Relaxed point defects in ScO (Pmmn)

Each is one defect in a periodic cell, named by the atoms that it adds and removes. Nearby atoms may have rearranged, and its site needn't be the most stable one. Unless it was free, the lattice is the bulk crystal's, which may come from another functional.

One interstitial O atom (O37Sc36, net moment 0.5 μB), relaxed in r2SCAN with the lattice free:
73
Lattice="-0.0077 0.0006 9.856 10.3523 -0.0056 -0.0082 -0.0094 10.2404 4.9286" pbc="T T T"
O 7.637 4.003 2.213
O 0.94 1.05 2.407
O 4.332 1.103 2.358
O 7.666 1.061 2.375
O 0.915 4.046 2.42
O 4.342 3.998 2.388
Sc 2.644 0.742 3.539
Sc 9.463 0.829 3.467
Sc 9.416 4.228 3.474
Sc 2.636 4.367 3.546
Sc 6.016 0.738 3.568
Sc 6.075 4.359 3.591
Sc 2.473 7.74 3.927
Sc 9.6 7.677 3.912
Sc 6.012 7.697 3.996
O 2.564 2.552 4.562
O 5.958 2.51 4.707
O 9.592 2.496 4.745
O 7.795 4.477 4.762
O 7.794 7.633 5.052
O 4.253 7.689 5.089
O 0.862 7.673 5.234
Sc 7.761 2.592 5.753
Sc 0.975 2.579 5.916
Sc 4.212 2.559 5.865
Sc 7.7 5.822 6.207
Sc 4.332 5.891 6.246
Sc 7.719 9.443 6.223
Sc 4.33 9.483 6.215
Sc 0.865 5.969 6.407
Sc 0.862 9.387 6.391
O 0.789 1.069 7.332
O 4.404 1.092 7.314
O 7.745 1.119 7.264
O 4.406 4.027 7.322
O 7.728 3.976 7.356
O 0.784 4.065 7.357
O 2.676 6.17 7.432
O 6.04 6.238 7.416
O 9.366 6.215 7.395
O 2.692 9.126 7.421
O 6.009 9.097 7.399
O 9.389 9.167 7.387
Sc 9.432 0.753 8.44
Sc 2.612 0.853 8.4
Sc 2.614 4.27 8.421
Sc 6.062 0.752 8.48
Sc 6.037 4.365 8.519
Sc 9.432 4.372 8.477
Sc 2.465 7.644 8.877
Sc 6.024 7.673 8.938
Sc 9.581 7.701 8.853
O 9.522 2.553 9.494
O 6.063 2.545 9.628
O 2.528 2.551 9.673
O 4.263 7.662 10.031
O 7.788 7.7 10.007
O 0.844 7.672 10.177
Sc 4.313 2.572 10.719
Sc 7.85 2.495 10.754
Sc 0.764 2.561 10.846
Sc 7.723 5.871 11.132
Sc 7.719 9.495 11.12
Sc 4.34 5.867 11.165
Sc 4.331 9.472 11.156
Sc 0.837 5.96 11.335
Sc 0.847 9.399 11.306
O 6.046 9.124 12.325
O 9.367 9.141 12.321
O 2.663 9.196 12.327
O 2.675 6.217 12.368
O 6.042 6.238 12.362
O 9.354 6.156 12.376
